Relaxed point defects in Ba7SrTi8O24 (I4mm)

Each is one defect in a periodic cell, named by the atoms that it adds and removes. Nearby atoms may have rearranged, and its site needn't be the most stable one. Unless it was free, the lattice is the bulk crystal's, which may come from another functional.

As in place of one O atom (AsBa14O47Sr2Ti16, charge +3), loosely relaxed in r2SCAN:
80
Lattice="3.9639 -3.9639 8.1763 -3.9639 3.9639 8.1763 -7.9278 -7.9278 0" pbc="T T T"
Ti -5.964 -5.986 2.049
Ti -1.997 -1.997 2.094
O -2.003 -2 3.936
Ba -7.916 -7.917 4.041
Ba -3.978 -7.866 4.024
O -5.911 -5.908 3.957
Ba -7.864 -3.983 4.025
Sr -3.929 -3.937 4.074
O -3.968 -5.924 5.935
O -5.922 -3.969 5.94
O -5.925 -7.94 5.989
O -7.944 -5.925 5.987
Ti -5.878 -5.882 5.956
O -1.998 -3.993 5.965
O -3.992 -1.999 5.962
O -0.007 -1.978 5.988
O -1.978 -0.006 5.993
Ti -1.957 -5.891 6.125
Ti -5.891 -1.96 6.12
Ti -1.901 -1.899 6.101
Ti -5.893 -9.869 6.159
Ti -9.868 -5.893 6.16
O -5.902 -5.9 7.885
O -5.931 -9.862 8.02
O -1.98 -5.957 7.962
O -9.864 -5.924 8.024
Ba -3.825 -3.825 7.978
O -5.96 -1.979 7.959
O -1.949 -1.945 7.97
Ba -7.906 -7.908 8.098
Ba -3.926 -7.932 8.085
Ba -7.931 -3.926 8.081
Ba 0.01 -3.923 8.128
Ba -3.925 0.007 8.125
Ba 3.944 -3.981 8.177
Ti -5.594 -5.591 9.663
O -3.854 -5.847 10.041
O -5.859 -3.852 10.042
O -3.936 -9.854 10.14
O -1.944 -7.876 10.131
O -5.902 -7.762 10.107
O -7.761 -5.901 10.103
O 0.037 -5.929 10.132
O -9.862 -3.92 10.142
O -1.931 -3.917 10.073
O -7.901 -1.939 10.129
O -3.941 -1.921 10.073
O 0.031 -1.908 10.142
O -5.943 0.041 10.135
O -1.914 0.043 10.14
O -3.928 1.993 10.148
O 1.99 -3.925 10.151
Ti -2.016 -2.032 10.224
Ti -1.873 -5.986 10.251
Ti 1.916 -2.035 10.284
Ti -5.962 -1.873 10.251
Ti -2.035 1.899 10.28
As -6.709 -6.708 11.354
O -5.998 -9.846 12.116
O -9.848 -5.992 12.113
O -1.956 -5.943 12.088
O -2.058 -2.052 12.081
O -5.949 -1.953 12.085
Ba -3.954 -3.956 12.219
Ba -0.013 -3.966 12.249
Ba -3.964 -0.013 12.249
Sr -0.412 -0.415 12.603
O -4.072 -6.006 14.121
O -6.003 -4.071 14.124
O -6.024 -7.943 14.171
O -7.943 -6.022 14.166
O -2.043 -3.991 14.213
O -3.992 -2.043 14.208
O -0.066 -2.057 14.288
O -2.056 -0.063 14.291
Ti -5.951 -5.951 14.454
Ti -2.044 -2.045 14.462
O -5.952 -5.948 16.267
Ba -3.974 -3.977 16.315
O -2.016 -2.014 16.285

As in place of one O atom (AsBa14O47Sr2Ti16, atomic moments summing to 0.6 μB), loosely relaxed in r2SCAN:
80
Lattice="3.9639 -3.9639 8.1763 -3.9639 3.9639 8.1763 -7.9278 -7.9278 0" pbc="T T T"
O -5.937 -5.94 0.021
Ti -5.957 -5.954 1.99
Ti -1.937 -1.934 2.067
O -2.034 -2.032 3.927
Ba -4.019 -7.83 3.999
O -5.912 -5.915 3.963
Ba -7.825 -4.025 4.001
Sr -3.94 -3.934 4.044
Ba -0.002 0.001 4.006
O -3.996 -2.022 5.948
O -5.954 -7.939 5.971
O -7.935 -5.957 5.968
Ti -5.933 -5.925 5.977
O -3.964 -5.935 5.955
O -5.931 -3.968 5.96
O -2.019 -3.998 5.952
O -0.041 -2.008 5.963
O -2.008 -0.041 5.968
Ti -5.854 -9.913 6.117
Ti -1.97 -5.886 6.119
Ti -9.924 -5.849 6.117
Ti -5.892 -1.962 6.121
Ti -1.931 -1.926 6.088
O -4.002 -9.91 6.171
O -9.906 -4.002 6.172
O -5.941 -5.941 7.913
O -1.974 -5.931 7.976
Ba -3.914 -3.913 8.034
O -5.934 -1.973 7.977
O -1.987 -1.984 7.978
O 1.938 -2.02 7.988
O -2.025 1.94 7.988
Ba -3.95 -7.926 8.083
Ba -7.929 -3.95 8.082
Ba 0.011 -3.941 8.11
Ba -3.944 0.014 8.111
Ba -0.011 -0.007 8.05
Ti -5.84 -5.837 9.828
O -5.924 -7.979 9.924
O -7.982 -5.923 9.917
O -3.97 -5.94 9.997
O -5.937 -3.97 10.001
O -3.957 -9.917 10.138
O -1.973 -7.918 10.13
O -0.027 -5.971 10.105
O -9.917 -3.957 10.142
O -1.986 -3.969 10.074
O 1.958 -4.002 10.129
O -7.918 -1.976 10.126
O -3.969 -1.986 10.069
O -0.021 -1.972 10.11
O -5.972 -0.026 10.111
O -1.97 -0.021 10.113
O -4.004 1.958 10.124
Ti -5.983 -9.801 10.209
Ti -9.804 -5.981 10.206
Ti -1.919 -5.957 10.217
Ti -2.01 -2.007 10.186
Ti -5.96 -1.916 10.219
O -6.003 -9.805 12.089
As -6.219 -6.21 12.13
O -9.807 -6.001 12.089
O -1.992 -5.95 12.076
O -5.952 -1.99 12.078
O -2.019 -2.016 12.058
Ba 0.008 -3.959 12.191
Ba -3.939 -3.936 12.184
Sr -0.271 -0.265 12.23
Ba -3.961 0.009 12.191
O -0.033 -1.979 14.145
O -1.981 -0.036 14.15
O -1.989 -3.971 14.179
O -3.969 -1.995 14.174
O -3.981 -5.951 14.254
O -5.95 -3.985 14.259
Ti -1.993 -1.984 14.333
Ti -5.863 -5.858 14.465
O -1.989 -1.985 16.185
Ba -3.934 -3.932 16.325
Ba -0.01 -0.006 16.332

As in place of one O atom (AsBa14O47Sr2Ti16, charge +2, atomic moments summing to 0.7 μB), loosely relaxed in r2SCAN:
80
Lattice="3.9639 -3.9639 8.1763 -3.9639 3.9639 8.1763 -7.9278 -7.9278 0" pbc="T T T"
Ba -3.853 -3.865 0.041
Ba -0.067 0.004 0.103
Ti -5.923 -5.926 2.084
Ti -2.002 -1.993 2.128
O -5.911 -5.924 3.946
Ba -7.891 -7.932 4.03
O -2 -2.009 3.964
Sr -3.967 -3.98 4.059
O -5.871 -8.008 5.973
O -2.054 -7.786 5.98
O -8.044 -5.885 5.981
O -3.993 -5.885 5.985
O -5.943 -3.969 5.983
O -2.017 -3.955 5.961
O -3.944 -2.02 5.984
O 0.039 -2.036 5.999
O -1.952 -0.079 6.02
O -3.996 1.839 6.017
Ti -5.851 -5.891 6.096
Ti -2.041 -2.076 6.132
Ti 1.894 -2.021 6.093
Ti -1.982 1.733 6.14
Ti -1.906 -5.875 6.162
Ti -5.893 -1.937 6.156
O -5.897 -9.941 7.934
O -5.96 -5.966 7.958
O -1.964 -5.923 8.008
O -5.929 -1.979 7.999
O -1.99 -2.032 7.983
O -2.013 2 7.979
Ba -7.887 -7.953 8.098
Ba -7.89 -3.992 8.138
Ba -3.997 -3.996 8.142
Ba -4.003 -7.903 8.161
Ba 0.036 -3.967 8.156
Ba -3.997 -0.002 8.161
O -2.021 0.002 10.002
O -3.951 -9.885 10.143
O -5.969 -7.936 10.145
O -7.929 -5.984 10.089
O -3.945 -5.962 10.088
O 0.018 -5.943 10.137
O -9.892 -3.957 10.106
O -5.961 -3.956 10.103
O -1.978 -3.969 10.09
O -7.913 -1.955 10.147
O -3.968 -2 10.089
O 0.012 -1.966 10.07
O -5.946 0.021 10.137
O -3.965 1.997 10.136
O -1.937 -7.914 10.156
Ti -5.964 -5.967 10.248
O 1.979 -3.96 10.151
Ti -2.053 -2.046 10.152
Ti -2.01 1.997 10.188
Ti -1.981 -5.971 10.25
Ti -5.988 -1.998 10.267
Ti 1.96 -1.976 10.302
Sr -0.343 -0.095 11.736
O -1.974 -1.971 12.02
O -1.954 -5.962 12.099
O -5.899 -5.888 12.066
O 1.945 -2.004 12.131
O -5.968 -1.941 12.097
O -1.933 1.924 12.059
Ba -3.883 -7.911 12.159
Ba -7.919 -3.992 12.203
Ba -0.036 -3.977 12.177
Ba -3.933 -3.933 12.179
Ba -3.967 -0.024 12.172
As -6.506 -7.634 13.797
O -1.889 -0.03 14.099
O -7.645 -6.218 14.169
O -3.908 -5.895 14.229
O -1.991 -3.993 14.179
O -3.985 -1.958 14.179
Ti -1.897 -1.942 14.303
Ti -5.689 -5.582 14.533
O -1.967 -1.949 16.159
O -5.861 -5.837 16.312

Pd in place of one Ti atom (Ba14O48PdSr2Ti15, charge -2), loosely relaxed in r2SCAN:
80
Lattice="3.9639 -3.9639 8.1763 -3.9639 3.9639 8.1763 -7.9278 -7.9278 0" pbc="T T T"
O -5.978 -5.976 0.265
Ti -5.878 -5.885 2.04
O -5.933 -3.95 2.047
Ti -1.95 -1.949 2.047
O -2.03 -2.029 3.909
Ba -7.91 -7.916 4.028
O -5.946 -5.945 4.07
Sr -3.943 -3.946 4.069
O -5.941 -7.963 6.006
O -7.964 -5.945 6.001
Ti -5.902 -5.911 6.022
O -3.958 -5.917 5.983
O -5.916 -3.957 5.989
O -2.014 -3.966 5.971
O -3.963 -2.017 5.968
O -0.02 -2.002 5.978
O -2.003 -0.017 5.982
Ti -5.902 -9.905 6.11
Ti -9.901 -5.903 6.113
Ti -1.958 -5.938 6.119
Ti -5.937 -1.964 6.119
Ti -1.978 -1.98 6.11
O -5.956 -5.954 7.961
O -1.97 -5.94 8.001
O -5.937 -1.971 8.002
O -1.991 -1.988 7.975
O 1.978 -2.03 7.989
O -2.029 1.977 7.99
Ba -3.911 -7.958 8.083
Ba -7.922 -7.923 8.066
Ba -3.944 -3.953 8.102
Ba 0 -3.961 8.114
Ba -7.962 -3.916 8.084
Ba -3.959 0.006 8.114
O -5.967 -8 9.97
O -7.999 -5.969 9.967
Ti -5.901 -5.901 10.046
O -3.96 -5.969 10.057
O -0.024 -5.983 10.091
O -5.963 -3.963 10.059
O -1.995 -3.983 10.113
O 1.954 -4.01 10.11
O -3.984 -1.996 10.109
O -0.039 -1.996 10.087
O -5.981 -0.027 10.094
O -1.991 -0.039 10.093
O -4.008 1.949 10.107
O -4.028 -9.925 10.211
Ti -5.916 -9.84 10.221
Ti -9.842 -5.918 10.22
Ti -1.929 -5.922 10.243
O -9.922 -4.027 10.215
O -7.914 -1.975 10.22
Ti -5.917 -1.927 10.243
Ti -1.932 -1.937 10.244
O -6.105 -6.103 11.789
O -1.951 -5.938 12.108
O -5.938 -1.95 12.108
O -1.964 -1.961 12.095
O 1.898 -1.924 12.098
O -1.924 1.897 12.097
Ba -3.989 -7.885 12.198
Ba -7.886 -3.992 12.197
Ba -3.972 -3.976 12.202
Ba 0.007 -3.948 12.202
Ba -3.947 0.01 12.202
Sr -7.891 -7.894 12.261
O -5.979 -7.984 14.17
O -7.986 -5.982 14.169
Pd -5.93 -5.931 14.195
O -3.881 -5.94 14.177
O -1.965 -3.956 14.178
O -5.94 -3.883 14.175
O -3.958 -1.967 14.172
O -0.027 -1.965 14.155
O -1.968 -0.025 14.163
Ti -1.952 -1.956 14.308
O -1.987 -1.985 16.177
Ba -7.881 -7.891 16.31
Ba -3.988 -3.988 16.279

Pd in place of one Ti atom (Ba14O48PdSr2Ti15, charge -4, atomic moments summing to 1.9 μB), loosely relaxed in r2SCAN:
80
Lattice="3.9639 -3.9639 8.1763 -3.9639 3.9639 8.1763 -7.9278 -7.9278 0" pbc="T T T"
Ti -5.964 -5.901 1.954
Ti -1.991 -1.983 2.056
O -5.928 -5.936 3.873
O -2.031 -2.022 3.929
Ba -7.927 -7.918 4.012
Sr -3.97 -3.948 4.046
O -5.939 -7.964 5.914
O -7.969 -5.93 5.912
Ti -5.927 -5.911 5.94
O -3.941 -5.906 5.888
O -5.918 -3.934 5.889
O -2.008 -3.951 5.989
O -3.958 -2.001 5.986
O -0.023 -1.989 5.993
O -1.996 -0.015 5.996
Ti -5.928 -9.897 6.107
O -4.01 -9.921 6.12
Ti -9.91 -5.914 6.11
Ti -1.993 -5.918 6.09
O -9.927 -4.006 6.13
Ti -5.932 -1.978 6.092
Ti -1.987 -1.978 6.126
O -5.96 -5.959 7.72
O -1.971 -5.927 7.977
O -5.933 -1.962 7.973
O -1.99 -1.983 8.009
O 1.933 -2.003 8
O -2.007 1.936 8.009
Ba -7.894 -7.886 8.103
Ba -4.007 -7.889 8.107
Ba -7.905 -3.99 8.117
Ba -3.99 -3.98 8.124
Ba -0.003 -3.956 8.1
Ba -3.968 0.009 8.103
O -3.964 -9.92 10.12
O -5.955 -8.078 10.07
O -1.939 -7.925 10.122
O -8.08 -5.976 10.09
O 0.034 -5.965 10.074
Pd -5.921 -5.906 10.15
O -3.776 -5.937 10.089
O -9.922 -3.983 10.121
O -1.941 -3.951 10.103
O 1.973 -4 10.104
O -5.93 -3.763 10.081
O -0.014 -1.991 10.1
O -7.917 -1.928 10.12
O -3.931 -1.948 10.103
O -5.95 0.034 10.067
O -1.983 -0.03 10.106
O -4.001 1.967 10.106
Ti -9.887 -5.935 10.222
Ti -1.958 -5.925 10.224
Ti -5.985 -1.944 10.23
Ti -1.992 -1.946 10.221
Ti 1.935 -1.948 10.233
O -1.919 -5.948 12.112
O -1.962 -1.959 12.089
O 1.919 -1.951 12.125
O -5.956 -1.912 12.116
O -1.964 1.925 12.123
Ba -4.019 -7.878 12.159
Ba -7.898 -4.003 12.157
Ba -3.999 -3.986 12.171
Ba -0.004 -3.951 12.205
Ba -3.963 0.012 12.2
Sr -7.917 -7.885 12.253
O -6.094 -6.105 12.475
O -1.981 -3.951 14.142
O -3.961 -1.971 14.139
O -0.01 -1.952 14.134
O -1.959 -0.004 14.13
O -3.955 -5.945 14.216
O -5.957 -3.947 14.214
Ti -5.947 -5.933 14.26
Ti -1.977 -1.967 14.267
O -1.983 -1.971 16.142
Ba -7.929 -7.919 16.299
O -5.946 -5.951 16.328
Ba -3.962 -3.953 16.261

Pd in place of one Ti atom (Ba14O48PdSr2Ti15, charge -3, atomic moments summing to 1 μB), loosely relaxed in r2SCAN:
80
Lattice="3.9639 -3.9639 8.1763 -3.9639 3.9639 8.1763 -7.9278 -7.9278 0" pbc="T T T"
O -5.988 -5.99 0.24
Ti -5.885 -5.886 2.032
Ti -1.956 -1.956 2.029
O -2.029 -2.03 3.884
Ba -7.916 -7.916 4.021
O -5.947 -5.946 4.061
Sr -3.944 -3.947 4.075
O -5.952 -7.948 6.013
O -1.982 -7.741 5.97
O -7.951 -5.955 6.012
Ti -5.901 -5.912 6.03
O -3.966 -5.897 5.991
O -5.898 -3.965 5.994
O -2.015 -3.935 5.959
O -7.742 -1.979 5.977
O -3.936 -2.012 5.963
O -0.041 -1.999 5.971
O -2.001 -0.038 5.97
Ti -5.925 -9.905 6.117
Ti -9.896 -5.929 6.124
Ti -1.957 -5.924 6.13
Ti -5.922 -1.968 6.127
Ti -1.982 -1.984 6.12
O -5.956 -5.953 7.974
O -1.975 -5.919 8.029
O -5.919 -1.974 8.028
O -1.991 -1.993 8.002
O 1.962 -2.023 8.013
O -2.023 1.961 8.017
Ba -3.909 -7.959 8.072
Ba -7.92 -7.924 8.074
Ba -3.954 -3.956 8.11
Ba 0.011 -3.96 8.109
Ba -7.959 -3.913 8.074
Ba -3.957 0.006 8.106
O -5.961 -7.991 9.978
O -7.991 -5.966 9.977
O -3.958 -5.966 10.076
O -0.017 -5.983 10.075
Ti -5.908 -5.909 10.066
O -5.962 -3.961 10.076
O -1.991 -3.983 10.123
O 1.955 -4.003 10.094
O -3.98 -1.994 10.118
O -0.038 -1.996 10.094
O -5.979 -0.018 10.077
O -1.991 -0.038 10.099
O -4.001 1.95 10.093
O -4.019 -9.923 10.199
Ti -5.915 -9.848 10.21
O -1.969 -7.917 10.206
Ti -9.847 -5.915 10.21
Ti -1.933 -5.924 10.233
O -9.921 -4.02 10.204
O -7.916 -1.973 10.203
Ti -5.923 -1.933 10.232
Ti -1.934 -1.933 10.245
O -6.11 -6.105 11.819
O -1.921 -5.949 12.096
O -1.964 -1.965 12.102
O 1.906 -1.954 12.079
O -5.949 -1.918 12.093
O -1.953 1.907 12.084
Ba -3.995 -7.889 12.212
Ba -7.886 -3.994 12.209
Ba -3.978 -3.977 12.225
Ba 0.015 -3.949 12.206
Ba -3.946 0.012 12.204
Sr -7.887 -7.891 12.299
O -5.997 -8.084 14.141
O -8.081 -5.994 14.148
Pd -5.915 -5.917 14.217
O -1.953 -3.949 14.181
O -0.036 -1.985 14.161
O -3.953 -1.949 14.178
O -1.985 -0.034 14.164
Ti -1.951 -1.96 14.307
O -1.989 -1.989 16.178
Ba -7.885 -7.891 16.287
Ba -3.992 -3.993 16.257

Pd in place of one Ti atom (Ba14O48PdSr2Ti15, charge -1, atomic moments summing to 1 μB), loosely relaxed in r2SCAN:
80
Lattice="3.9639 -3.9639 8.1763 -3.9639 3.9639 8.1763 -7.9278 -7.9278 0" pbc="T T T"
O -5.954 -5.961 0.116
Ti -5.887 -5.894 1.997
Ti -1.956 -1.964 2.054
O -2.021 -2.03 3.909
Ba -7.906 -7.912 4.022
O -5.921 -5.933 4.006
Sr -3.951 -3.958 4.061
O -5.946 -7.966 5.993
O -7.957 -5.952 5.99
Ti -5.905 -5.92 6.046
O -3.97 -5.926 5.98
O -5.92 -3.982 5.983
O -2.014 -3.98 5.974
O -3.964 -2.028 5.963
O -0.009 -2.01 5.976
O -2 -0.023 5.984
Ti -5.926 -9.906 6.117
Ti -9.899 -5.922 6.114
Ti -1.961 -5.927 6.115
Ti -5.925 -1.972 6.117
Ti -1.98 -1.976 6.113
O -5.95 -5.956 7.987
O -1.975 -5.94 7.99
O -5.93 -1.983 7.99
O -1.991 -1.995 7.97
O 1.975 -2.013 7.986
O -2.007 1.969 7.984
Ba -7.918 -7.928 8.077
Ba -3.932 -7.945 8.076
Ba -3.957 -3.962 8.112
Ba 0.005 -3.96 8.112
Ba -7.937 -3.935 8.087
Ba -3.961 0.001 8.112
O -7.972 -5.993 10.045
O -5.982 -7.983 10.051
O -3.983 -5.988 10.071
O -0.026 -5.994 10.089
Ti -5.916 -5.921 10.125
O -5.973 -3.995 10.075
O -1.993 -4 10.114
O 1.955 -4.016 10.111
O -3.985 -2.003 10.108
O -0.032 -2.005 10.087
O -5.983 -0.038 10.093
O -1.99 -0.044 10.091
O -4.001 1.942 10.105
Ti -5.923 -9.86 10.229
O -4.016 -9.928 10.163
O -1.975 -7.94 10.17
Ti -9.854 -5.929 10.23
Ti -1.933 -5.929 10.234
O -9.918 -4.026 10.168
O -7.927 -1.989 10.168
Ti -5.92 -1.94 10.236
Ti -1.934 -1.942 10.243
O -6.017 -6.029 11.957
O -1.952 -5.966 12.095
O -5.96 -1.956 12.095
O -1.958 -1.967 12.092
O 1.92 -1.947 12.092
O -1.942 1.912 12.092
Sr -7.9 -7.904 12.24
Ba -3.958 -7.913 12.194
Ba -7.898 -3.971 12.2
Ba -3.979 -3.977 12.195
Ba 0.009 -3.958 12.2
Ba -3.957 0 12.2
O -0.017 -1.976 14.148
O -5.985 -7.983 14.163
O -7.978 -5.999 14.156
O -3.902 -5.96 14.177
Pd -5.945 -5.95 14.207
O -1.969 -3.98 14.165
O -5.951 -3.912 14.182
O -3.967 -1.982 14.163
O -1.967 -0.03 14.153
Ti -1.949 -1.957 14.299
O -1.985 -1.991 16.161
Ba -7.902 -7.904 16.304
Ba -3.979 -3.988 16.263

Pd in place of one Ti atom (Ba14O48PdSr2Ti15), loosely relaxed in r2SCAN:
80
Lattice="3.9639 -3.9639 8.1763 -3.9639 3.9639 8.1763 -7.9278 -7.9278 0" pbc="T T T"
Ti -5.921 -5.939 2.06
Ti -1.983 -2.001 2.072
O -5.908 -5.915 3.909
O -2.01 -2.024 3.92
Ba -7.918 -7.934 4.025
Sr -3.963 -3.984 4.079
O -5.936 -7.923 6.003
O -7.915 -5.946 5.995
O -3.968 -5.916 5.985
O -5.906 -3.977 5.987
O -2.007 -3.961 5.987
O -3.96 -2.016 5.975
O 0.006 -1.99 5.99
O -1.984 0.007 6
Ti -5.931 -5.943 6.149
Ti -1.982 -5.934 6.13
Ti -5.915 -1.996 6.132
Ti -1.98 -2.003 6.129
Ti 1.988 -2.001 6.129
Ti -1.986 1.969 6.131
O -5.934 -5.949 8.03
O -1.982 -5.934 7.991
O -5.92 -1.989 7.991
O -1.981 -1.99 7.977
O 1.98 -1.988 7.987
O -1.981 1.97 7.99
Ba -3.933 -7.961 8.1
Ba -3.959 -3.968 8.146
Ba 0.013 -3.972 8.128
Ba -7.941 -3.948 8.099
Ba -3.955 -0.005 8.129
Ba 0.005 -0.007 8.109
O -3.966 -9.905 10.12
O -5.959 -7.931 10.109
O -1.962 -7.926 10.11
O -7.921 -5.967 10.102
O -3.968 -5.964 10.119
O 0.003 -5.968 10.096
O -9.897 -3.971 10.125
O -5.951 -3.976 10.128
O -1.97 -3.967 10.124
O 1.979 -3.97 10.115
O -7.919 -1.973 10.105
O -3.96 -1.98 10.122
O 0.001 -1.97 10.104
O -5.957 -0.005 10.102
O -1.959 -0.007 10.109
O -3.962 1.966 10.11
Ti -9.889 -5.965 10.247
Ti -5.949 -5.965 10.207
Ti -1.953 -5.972 10.25
Ti -5.953 -1.973 10.248
Ti 1.982 -1.981 10.247
Ti -1.959 -1.979 10.26
O -5.983 -5.993 12.117
O -1.937 -5.987 12.097
O -1.941 -1.955 12.1
O 1.953 -1.955 12.094
O -5.973 -1.947 12.096
O -1.947 1.944 12.093
Ba -3.954 -7.933 12.213
Ba -7.925 -3.967 12.213
Ba -3.956 -3.977 12.211
Ba 0.014 -3.974 12.207
Ba -3.953 -0.004 12.21
Sr 0.005 -0.008 12.264
O -5.973 -7.964 14.158
O -7.954 -5.986 14.152
Pd -5.945 -5.956 14.206
O -3.92 -5.958 14.178
O -1.961 -3.966 14.173
O -5.948 -3.927 14.181
O -3.965 -1.973 14.167
O -0.001 -1.966 14.15
O -1.961 -0.003 14.158
Ti -1.964 -1.98 14.314
O -5.939 -5.954 16.214
O -1.973 -1.985 16.165
Ba -7.902 -7.916 16.293
Ba -3.974 -3.991 16.27

Y in place of one Ti atom (Ba14O48Sr2Ti15Y, charge -1), loosely relaxed in r2SCAN:
80
Lattice="3.9639 -3.9639 8.1763 -3.9639 3.9639 8.1763 -7.9278 -7.9278 0" pbc="T T T"
Ti -5.914 -5.957 2.01
Ti -1.992 -1.992 2.072
O -5.911 -5.906 3.919
O -2.019 -2.019 3.93
Ba 0.002 -0.005 4.02
Sr -3.966 -3.977 4.068
O -3.942 -5.906 5.945
O -5.929 -7.917 5.973
Ti -5.956 -5.964 6.039
O -7.918 -5.932 5.97
O -1.997 -3.952 5.99
O -5.905 -3.942 5.95
O -3.943 -1.999 5.984
O 0.005 -1.982 5.992
O -1.982 -0.004 5.995
Ti -2.007 -5.936 6.116
Ti -5.946 -2.015 6.116
Ti -2.002 -1.992 6.117
Ti 1.977 -2.019 6.124
Ti -2.013 1.987 6.123
O -5.929 -5.929 7.883
O -1.961 -5.932 7.966
O -5.93 -1.96 7.967
O -1.983 -1.98 7.986
O 1.968 -2.011 7.973
O -2.015 1.969 7.971
Ba -3.934 -7.962 8.097
Ba -0.002 -3.968 8.12
Ba -7.963 -3.935 8.092
Ba -3.934 -3.937 8.113
Ba -3.966 -0.001 8.118
Ba -0.026 -0.029 8.091
O -3.972 -9.916 10.122
O -5.969 -8.095 10.066
O -1.938 -7.916 10.122
O -8.099 -5.943 10.054
Y -5.946 -5.946 10.141
O -3.782 -5.934 10.087
O 0.031 -5.947 10.076
O 1.97 -3.99 10.107
O -9.928 -3.941 10.126
O -1.954 -3.931 10.124
O -5.956 -3.779 10.094
O -0.022 -1.984 10.105
O -7.94 -1.931 10.117
O -3.963 -1.939 10.119
O -5.967 0.039 10.084
O -1.994 -0.001 10.109
O -3.995 1.983 10.102
Ti -1.946 -1.988 10.248
Ti -1.925 -5.983 10.258
Ti 1.984 -2.006 10.257
Ti -5.934 -1.926 10.256
Ti -2.005 1.937 10.256
O -1.906 -5.97 12.117
O 1.946 -1.967 12.117
O -5.972 -1.905 12.115
O -1.942 -1.938 12.101
O -1.966 1.948 12.116
Ba -3.953 -7.941 12.201
Ba -7.94 -3.954 12.2
Ba -3.944 -3.953 12.213
Ba 0.005 -3.967 12.21
Ba -3.961 0.004 12.211
O -5.993 -5.995 12.328
Sr -0.018 -0.031 12.299
O -3.944 -1.967 14.15
O 0.008 -1.943 14.131
O -1.942 0.009 14.136
O -5.961 -7.944 14.205
O -7.937 -5.961 14.202
Ti -5.971 -5.956 14.24
O -3.937 -5.946 14.189
O -5.947 -3.948 14.192
O -1.963 -3.941 14.155
Ti -1.993 -2 14.297
O -1.974 -1.972 16.142
O -5.945 -5.941 16.229
Ba -7.925 -7.927 16.31
Ba -3.969 -3.971 16.278

Y in place of one Ti atom (Ba14O48Sr2Ti15Y, charge +1), loosely relaxed in r2SCAN:
80
Lattice="3.9639 -3.9639 8.1763 -3.9639 3.9639 8.1763 -7.9278 -7.9278 0" pbc="T T T"
Ti -5.817 -5.854 1.967
O -5.815 -3.996 1.966
Ti -2.014 -2.084 2.073
O -5.917 -5.954 3.911
O -2.012 -2.033 3.914
Ba -7.905 -7.905 4.022
Ba -7.856 -4.002 4.058
Sr -3.955 -3.993 4.081
O -3.942 -5.928 5.931
O -2 0.016 5.924
O -5.923 -7.958 5.957
O -7.937 -5.941 5.957
Ti -5.896 -5.938 6.024
O -5.899 -3.98 5.962
O -1.997 -3.961 5.962
O -3.948 -2.021 5.961
O 0.011 -1.991 5.973
Ti -5.933 -9.892 6.143
Ti -1.956 -5.955 6.109
Ti -9.906 -5.938 6.131
Ti -5.91 -1.988 6.126
Ti -1.994 -2.015 6.079
O -5.904 -6.009 7.89
O -1.995 -1.991 7.938
Ba -0.085 -0.031 7.919
Ba -3.848 -7.959 8.013
O -1.936 -5.928 7.953
O -5.901 -1.975 7.971
O -2.004 1.965 7.961
O -5.964 -9.826 8.053
Ba -0.011 -3.969 8.079
Ba -7.924 -3.948 8.067
Ba -3.897 -3.938 8.083
Ba -3.947 -0.017 8.091
O -8.008 -6.086 10.044
O -0.011 -2.025 10.015
O -4.087 -9.76 10.088
O -3.729 -6.111 10.068
Y -5.799 -5.888 10.133
O 0.065 -5.946 10.075
O -9.85 -4.082 10.118
O -1.967 -3.992 10.123
O 2.017 -3.97 10.132
O -5.97 -3.811 10.081
O -7.916 -1.971 10.122
O -3.96 -1.979 10.116
O -5.956 0.016 10.095
O -2.033 -0.032 10.063
O -3.978 1.967 10.118
Ti 1.963 -2.172 10.173
Ti -1.907 -1.908 10.24
O -7.324 -7.4 10.289
Ti -1.886 -5.902 10.268
Ti -5.87 -1.957 10.258
Ti -2.107 1.959 10.273
O -6.044 -9.741 11.999
O -1.891 -5.972 12.117
O -5.944 -1.936 12.108
O -1.908 -1.922 12.089
O -1.952 1.9 12.12
Ba -7.922 -3.968 12.198
Ba -3.892 -3.931 12.243
Ba 0.004 -3.943 12.225
Ba -3.939 -0.018 12.241
O -5.909 -5.964 12.337
Sr -0.06 -0.04 12.52
O -5.959 -7.93 14.22
O -7.932 -5.979 14.221
Ti -5.909 -5.972 14.208
O -3.927 -5.965 14.22
O -5.929 -3.954 14.209
O -1.958 -3.96 14.176
O -3.935 -1.985 14.157
O -0.006 -1.956 14.178
O -1.965 0.005 14.24
Ti -1.96 -1.979 14.354
O -1.96 -1.982 16.194
Ba -7.879 -7.907 16.317
O -5.919 -5.961 16.298
Ba -3.942 -3.977 16.261
